Relaxed structures: R-3c Ti2O3(01-12) on I4/mcm CuAl2(110)

3 cells of Ti2O3(01-12) on 4 of CuAl2(110), with [2-1-10] along [1-1-1]; the film is strained by +2.2% and −4.5% in the plane and +1.0% along its normal. The learned potential PET-MAD placed the film on the substrate, for up to three pairs of terminations. DFT then relaxed up to 6 Å on each side of the interface, with the rest of the substrate held and the rest of the film rigid, and the same atoms of each slab alone.

The interface (48 Al, 24 Cu, 72 O and 48 Ti atoms), relaxed in r2SCAN+rVV10:
192
Lattice="-2.3956 4.2355 0 -14.3737 -8.4711 0 0 0 40.32" pbc="T T F"
Al -14.377 -6.35 6.997
Al -11.981 -2.114 6.997
Al -7.19 -2.114 6.997
Al -4.795 2.121 6.997
Cu -15.572 -4.234 7.436
Cu -13.175 -4.235 7.432
Cu -10.781 -4.234 7.436
Cu -8.384 -4.235 7.432
Cu -8.385 0.002 7.436
Cu -5.988 0 7.432
Cu -3.594 0.002 7.436
Cu -1.197 0 7.432
Al -11.978 -6.352 8.145
Al -9.583 -2.116 8.145
Al -4.792 -2.116 8.145
Al -2.396 2.119 8.145
Al -14.375 -7.717 9.538
Al -14.375 -4.982 9.536
Al -9.584 -4.982 9.536
Al -11.979 -3.481 9.538
Al -7.188 -3.481 9.538
Al -7.188 -0.746 9.536
Al -2.397 -0.746 9.536
Al -4.792 0.754 9.538
Al -11.978 -6.353 10.871
Al -9.582 -2.117 10.871
Al -4.791 -2.117 10.871
Al -2.395 2.118 10.871
Cu -15.572 -4.236 11.623
Cu -13.176 -4.236 11.623
Cu -10.78 -4.236 11.623
Cu -8.385 -4.236 11.623
Cu -8.385 0 11.623
Cu -5.989 0 11.623
Cu -3.593 0 11.623
Cu -1.198 0 11.623
Al -14.374 -6.353 12.393
Al -11.978 -2.118 12.393
Al -7.187 -2.118 12.393
Al -4.791 2.118 12.393
Al -11.971 -5.007 13.736
Al -14.332 -3.473 13.726
Al -9.612 -3.403 13.671
Al -9.596 -0.725 13.712
Al -2.383 0.701 13.734
Al -7.167 0.815 13.72
Al -2.37 3.378 13.657
Al -4.812 -0.727 13.762
Al -14.241 -6.473 15.129
Al -7.186 -1.96 15.093
Al -4.786 2.04 15.114
Al -12.054 -2.062 15.169
Cu -15.474 -4.4 15.711
Cu -8.436 -4.09 15.733
Cu -1.113 -0.148 15.73
Cu -10.801 -4.139 15.807
Cu -8.427 0.151 15.764
Cu -13.133 -4.281 15.95
Cu -3.57 -0.084 15.89
Cu -6.013 0.068 15.973
Al -9.666 -1.924 16.768
Al -2.245 1.948 16.767
Al -11.941 -6.408 16.99
Al -4.832 -2.079 17.039
Al -14.166 -7.972 17.758
Al -9.545 -4.835 17.835
Al -7.333 -3.211 17.767
Al -2.19 -0.791 17.838
Al -14.343 -5.32 17.959
Al -12.016 -3.295 17.992
Al -7.524 -0.514 17.977
Al -4.689 0.621 17.998
O -14.441 -5.415 19.836
O -12.441 -3.341 19.811
Ti -5.924 -1.711 19.83
O -7.561 -0.546 19.841
O -4.834 0.153 19.784
Ti -14.536 -3.412 19.948
Ti -9.709 -0.733 19.941
Ti -1.263 1.264 19.881
O -9.622 -2.606 20.013
O -2.799 2.34 20.018
Ti -4.795 2.168 20.236
Ti -10.709 -4.292 20.267
O -13.925 -7.762 20.937
O -11.813 -5.852 20.923
O -6.946 -3.138 20.905
O -4.28 -2.203 20.924
O -2.2 -0.159 21.023
O -8.994 -5.032 21.07
Ti -12.419 -2.404 21.643
Ti -4.075 -0.208 21.624
Ti -13.661 -5.838 21.662
Ti -8.789 -3.074 21.701
Ti -7.594 0.396 21.672
Ti -2.826 3.298 21.701
O -13.685 -3.956 22.08
O -8.79 -1.184 22.149
O -5.999 -0.553 22.146
O -15.595 -6.124 22.197
O -10.781 -3.396 22.162
O -4.08 1.704 22.153
O -13.265 -6.552 23.499
O -10.428 -5.982 23.513
O -5.617 -3.157 23.509
O -3.688 -0.916 23.499
O -8.451 -3.759 23.558
O -0.85 -0.304 23.559
Ti -14.024 -3.335 23.945
Ti -15.228 -6.839 23.972
Ti -10.439 -4.054 23.976
Ti -5.635 -1.221 23.964
Ti -9.205 -0.532 23.953
Ti -4.457 2.306 23.976
O -15.039 -4.912 24.701
O -12.297 -4.127 24.703
O -10.253 -2.113 24.68
O -7.483 -1.303 24.724
O -5.465 0.72 24.686
O -2.714 1.529 24.713
Ti -13.324 -5.697 25.416
Ti -8.533 -2.873 25.416
Ti -12.108 -2.197 25.409
Ti -3.741 -0.049 25.416
Ti -7.317 0.626 25.409
Ti -2.525 3.45 25.409
O -14.511 -7.324 25.869
O -11.681 -6.727 25.859
O -9.719 -4.5 25.869
O -6.89 -3.904 25.859
O -4.928 -1.677 25.869
O -2.099 -1.08 25.859
O -13.706 -5.085 27.27
O -11.74 -2.86 27.276
O -8.914 -2.261 27.27
O -6.948 -0.036 27.276
O -4.123 0.563 27.27
O -2.157 2.788 27.276
Ti -14.887 -6.713 27.718
Ti -10.096 -3.889 27.718
Ti -13.707 -3.15 27.725
Ti -5.305 -1.066 27.718
Ti -8.916 -0.326 27.725
Ti -4.125 2.498 27.725
O -11.151 -5.448 28.42
O -6.359 -2.624 28.42
O -1.568 0.2 28.42
O -13.163 -7.485 28.47
O -8.372 -4.661 28.47
O -3.581 -1.837 28.47
Ti -13.007 -5.512 29.131
Ti -8.216 -2.688 29.131
Ti -11.797 -2.021 29.138
Ti -3.424 0.136 29.131
Ti -7.005 0.803 29.138
Ti -2.214 3.627 29.138
O -14.946 -5.839 29.608
O -13 -3.592 29.623
O -10.154 -3.015 29.608
O -8.209 -0.768 29.623
O -5.363 -0.191 29.608
O -3.418 2.055 29.623
O -12.563 -6.137 30.969
O -9.715 -5.563 30.972
O -7.772 -3.313 30.969
O -4.924 -2.74 30.972
O -2.981 -0.49 30.969
O -0.133 0.084 30.972
Ti -14.494 -6.457 31.545
Ti -9.703 -3.633 31.545
Ti -13.308 -2.89 31.548
Ti -4.912 -0.81 31.545
Ti -8.517 -0.066 31.548
Ti -3.725 2.757 31.548
O -14.257 -4.493 32.241
O -9.466 -1.669 32.241
O -4.674 1.154 32.241
O -11.535 -3.65 32.263
O -6.744 -0.827 32.263
O -1.953 1.997 32.263
Ti -12.386 -5.407 32.8
Ti -16.169 -4.341 32.802
Ti -7.594 -2.583 32.8
Ti -11.377 -1.518 32.802
Ti -2.803 0.241 32.8
Ti -6.586 1.306 32.802
O -13.597 -6.77 33.369
O -10.749 -6.17 33.381
O -8.806 -3.946 33.369
O -5.958 -3.347 33.381
O -4.015 -1.122 33.369
O -1.167 -0.523 33.381

The strained slab of R-3c Ti2O3(01-12) alone (72 O and 48 Ti atoms), relaxed in r2SCAN+rVV10:
120
Lattice="-2.3956 4.2355 0 -14.3737 -8.4711 0 0 0 26.88" pbc="T T F"
O -14.526 -5.55 6.636
O -12.585 -3.325 6.622
O -9.735 -2.727 6.635
O -7.794 -0.502 6.623
O -4.944 0.097 6.635
O -3.003 2.322 6.622
Ti -10.95 -4.101 7.191
Ti -14.364 -3.736 7.185
Ti -6.159 -1.278 7.191
Ti -9.573 -0.913 7.185
Ti -1.368 1.546 7.191
Ti -4.781 1.911 7.184
O -13.886 -7.86 7.749
O -11.832 -5.841 7.736
O -9.095 -5.036 7.748
O -7.041 -3.017 7.736
O -4.303 -2.213 7.749
O -2.249 -0.193 7.736
Ti -13.653 -5.902 8.465
Ti -8.863 -3.078 8.465
Ti -12.463 -2.374 8.464
Ti -4.071 -0.254 8.465
Ti -7.672 0.45 8.464
Ti -2.881 3.273 8.464
O -15.595 -6.189 9.03
O -13.649 -3.956 9.022
O -10.804 -3.365 9.03
O -8.857 -1.132 9.022
O -6.013 -0.542 9.03
O -4.066 1.691 9.022
O -13.247 -6.538 10.393
O -10.407 -5.948 10.39
O -8.456 -3.714 10.393
O -5.615 -3.125 10.39
O -3.665 -0.89 10.393
O -0.824 -0.301 10.391
Ti -15.199 -6.856 10.865
Ti -10.408 -4.032 10.864
Ti -14.012 -3.295 10.856
Ti -5.616 -1.209 10.864
Ti -9.22 -0.471 10.856
Ti -4.429 2.353 10.856
O -15.03 -4.896 11.55
O -10.239 -2.072 11.55
O -5.447 0.751 11.55
O -12.272 -4.096 11.586
O -7.48 -1.273 11.586
O -2.689 1.551 11.586
Ti -13.306 -5.664 12.287
Ti -8.514 -2.84 12.287
Ti -12.09 -2.165 12.28
Ti -3.723 -0.017 12.287
Ti -7.298 0.659 12.28
Ti -2.507 3.483 12.28
O -14.492 -7.291 12.739
O -11.663 -6.695 12.73
O -9.701 -4.468 12.739
O -6.871 -3.871 12.73
O -4.91 -1.644 12.739
O -2.08 -1.047 12.73
O -13.687 -5.052 14.141
O -11.721 -2.827 14.147
O -8.896 -2.228 14.141
O -6.93 -0.004 14.147
O -4.105 0.595 14.141
O -2.139 2.82 14.147
Ti -14.869 -6.681 14.589
Ti -10.078 -3.857 14.589
Ti -13.689 -3.117 14.596
Ti -5.287 -1.033 14.589
Ti -8.898 -0.294 14.596
Ti -4.107 2.53 14.596
O -13.145 -7.452 15.34
O -11.132 -5.415 15.291
O -8.354 -4.629 15.34
O -6.341 -2.591 15.291
O -3.562 -1.805 15.34
O -1.55 0.232 15.291
Ti -12.988 -5.479 16.002
Ti -8.197 -2.655 16.002
Ti -11.778 -1.988 16.009
Ti -3.406 0.168 16.002
Ti -6.987 0.836 16.009
Ti -2.196 3.659 16.009
O -14.927 -5.806 16.479
O -12.982 -3.559 16.493
O -10.136 -2.982 16.479
O -8.191 -0.736 16.493
O -5.345 -0.159 16.479
O -3.399 2.088 16.493
O -12.545 -6.104 17.839
O -9.697 -5.531 17.843
O -7.754 -3.281 17.839
O -4.906 -2.707 17.843
O -2.963 -0.457 17.839
O -0.114 0.117 17.843
Ti -14.476 -6.424 18.416
Ti -9.685 -3.601 18.416
Ti -13.29 -2.857 18.419
Ti -4.894 -0.777 18.416
Ti -8.498 -0.034 18.419
Ti -3.707 2.79 18.419
O -14.239 -4.461 19.111
O -11.517 -3.618 19.134
O -9.447 -1.637 19.111
O -6.726 -0.794 19.134
O -4.656 1.187 19.111
O -1.935 2.03 19.134
Ti -12.367 -5.374 19.67
Ti -16.15 -4.309 19.673
Ti -7.576 -2.55 19.67
Ti -11.359 -1.485 19.673
Ti -2.785 0.274 19.67
Ti -6.568 1.339 19.673
O -13.579 -6.737 20.239
O -8.788 -3.914 20.239
O -3.997 -1.09 20.239
O -10.731 -6.138 20.252
O -5.94 -3.314 20.252
O -1.149 -0.49 20.252

The interface (48 Al, 24 Cu, 72 O and 48 Ti atoms), relaxed in r2SCAN+rVV10:
192
Lattice="-2.3956 4.2355 0 -14.3737 -8.4711 0 0 0 40.32" pbc="T T F"
Al -14.379 -4.974 6.949
Al -9.588 -4.974 6.949
Al -7.192 -0.738 6.949
Al -2.401 -0.738 6.949
Al -14.382 -7.723 6.951
Al -11.986 -3.487 6.951
Al -7.195 -3.487 6.951
Al -4.8 0.748 6.951
Al -11.982 -6.35 8.2
Al -9.587 -2.114 8.2
Al -4.796 -2.114 8.2
Al -2.4 2.121 8.2
Cu -15.575 -4.23 9.085
Cu -13.18 -4.231 9.088
Cu -10.784 -4.23 9.085
Cu -8.389 -4.231 9.088
Cu -8.388 0.005 9.085
Cu -5.993 0.005 9.088
Cu -3.597 0.005 9.085
Cu -1.202 0.005 9.088
Al -14.379 -6.348 9.789
Al -11.984 -2.112 9.789
Al -7.192 -2.112 9.789
Al -4.797 2.123 9.789
Al -11.98 -5.002 11.182
Al -14.377 -3.455 11.184
Al -9.586 -3.455 11.184
Al -9.585 -0.767 11.182
Al -4.793 -0.767 11.182
Al -7.19 0.781 11.184
Al -2.399 0.781 11.184
Al -2.398 3.469 11.182
Al -14.374 -6.353 12.508
Al -11.978 -2.118 12.508
Al -7.187 -2.118 12.508
Al -4.791 2.118 12.508
Cu -13.174 -4.236 13.244
Cu -15.583 -4.233 13.261
Cu -10.772 -4.232 13.259
Cu -8.38 -4.241 13.283
Cu -8.381 -0.004 13.297
Cu -5.987 0.003 13.292
Cu -3.599 0.011 13.277
Cu -1.215 0.008 13.269
Al -11.971 -6.351 13.968
Al -4.777 -2.109 14.037
Al -2.416 2.132 14.04
Al -9.583 -2.131 14.068
Al -14.387 -4.972 15.324
Al -14.408 -7.704 15.354
Al -9.592 -5.04 15.378
Al -11.937 -3.532 15.371
Al -7.221 -3.542 15.404
Al -7.163 -0.761 15.381
Al -2.43 -0.659 15.438
Al -4.795 0.831 15.395
Al -11.926 -6.41 16.633
Al -4.749 -2.063 16.721
Al -2.494 2.211 16.744
Al -9.649 -2.226 16.775
Cu -13.162 -4.305 17.384
Cu -15.598 -4.198 17.422
Cu -8.394 -0.06 17.454
Cu -6.007 0.05 17.51
Cu -10.766 -4.4 17.571
Cu -8.413 -4.334 17.554
Cu -3.654 0.148 17.604
Cu -1.247 0.132 17.561
Al -7.157 -2.164 17.814
Al -14.394 -6.298 17.857
Al -11.99 -2.312 18.107
Al -4.867 2.286 18.121
Ti -4.925 -2.068 19.693
Ti -13.166 -4.388 19.948
O -12.028 -2.554 19.93
O -5.102 2.205 19.935
O -10.038 -0.445 19.968
O -2.367 2.834 19.974
O -14.694 -3.338 20.066
O -7.134 0.345 20.09
Ti -3.342 1.134 20.108
Ti -14.267 -7.994 20.156
Ti -8.355 -1.268 20.179
Ti -9.571 -4.772 20.251
O -14.107 -5.925 20.938
O -6.598 -2.144 20.935
O -4.492 -0.417 20.884
O -11.497 -4.934 20.985
O -9.349 -2.896 21.034
O -1.685 0.496 21.086
Ti -7.569 -3.721 21.701
Ti -11.222 -2.998 21.706
Ti -2.732 -1.117 21.702
Ti -6.323 -0.268 21.723
Ti -1.54 2.519 21.731
Ti -12.368 -6.609 21.751
O -15.947 -4.023 22.196
O -11.246 -1.072 22.164
O -8.322 -0.526 22.192
O -3.503 2.121 22.173
O -13.158 -3.302 22.283
O -6.259 1.559 22.335
O -3.16 -0.383 23.548
O -12.775 -5.978 23.61
O -10.813 -3.736 23.553
O -7.96 -3.15 23.601
O -5.989 -0.967 23.603
O -1.215 1.859 23.606
Ti -13.957 -7.618 24.023
Ti -9.181 -4.752 24.02
Ti -12.768 -4.035 24.04
Ti -4.352 -1.972 24.04
Ti -7.971 -1.226 24.01
Ti -3.184 1.546 24.029
O -7.789 0.692 24.747
O -3.002 3.503 24.724
O -14.622 -4.145 24.78
O -12.578 -2.104 24.768
O -9.836 -1.318 24.755
O -5.012 1.493 24.822
Ti -12.038 -6.456 25.471
Ti -15.649 -5.72 25.478
Ti -7.247 -3.632 25.471
Ti -10.858 -2.896 25.478
Ti -2.455 -0.808 25.471
Ti -6.067 -0.072 25.478
O -14.006 -6.75 25.921
O -12.045 -4.523 25.93
O -9.215 -3.927 25.921
O -7.254 -1.7 25.93
O -4.424 -1.103 25.921
O -2.462 1.124 25.93
O -16.031 -5.108 27.332
O -14.065 -2.883 27.338
O -11.24 -2.284 27.332
O -9.274 -0.059 27.338
O -6.449 0.54 27.332
O -4.483 2.764 27.338
Ti -13.637 -7.409 27.787
Ti -8.846 -4.585 27.787
Ti -12.422 -3.912 27.78
Ti -4.055 -1.761 27.787
Ti -7.63 -1.089 27.78
Ti -2.839 1.735 27.78
O -13.476 -5.471 28.482
O -10.697 -4.684 28.532
O -8.685 -2.647 28.482
O -5.906 -1.861 28.532
O -3.894 0.177 28.482
O -1.115 0.963 28.532
Ti -11.727 -6.279 29.2
Ti -15.332 -5.535 29.193
Ti -6.935 -3.456 29.2
Ti -10.541 -2.711 29.193
Ti -2.144 -0.632 29.2
Ti -5.75 0.113 29.193
O -15.326 -3.615 29.684
O -12.48 -3.038 29.67
O -10.534 -0.791 29.684
O -7.689 -0.214 29.67
O -5.743 2.032 29.684
O -2.897 2.609 29.67
O -14.889 -6.16 31.03
O -12.041 -5.586 31.034
O -10.098 -3.336 31.03
O -7.249 -2.763 31.034
O -5.306 -0.513 31.03
O -2.458 0.061 31.034
Ti -13.238 -7.149 31.61
Ti -8.446 -4.325 31.61
Ti -12.029 -3.656 31.607
Ti -3.655 -1.501 31.61
Ti -7.237 -0.833 31.607
Ti -2.446 1.991 31.607
O -16.582 -4.516 32.302
O -13.861 -3.674 32.325
O -11.791 -1.692 32.302
O -9.069 -0.85 32.325
O -7 1.131 32.302
O -4.278 1.974 32.325
Ti -11.307 -5.776 32.864
Ti -14.711 -5.43 32.861
Ti -6.516 -2.953 32.864
Ti -9.92 -2.606 32.861
Ti -1.725 -0.129 32.864
Ti -5.129 0.218 32.861
O -13.075 -6.193 33.443
O -11.132 -3.969 33.43
O -8.284 -3.37 33.443
O -6.34 -1.145 33.43
O -3.492 -0.546 33.443
O -1.549 1.678 33.43
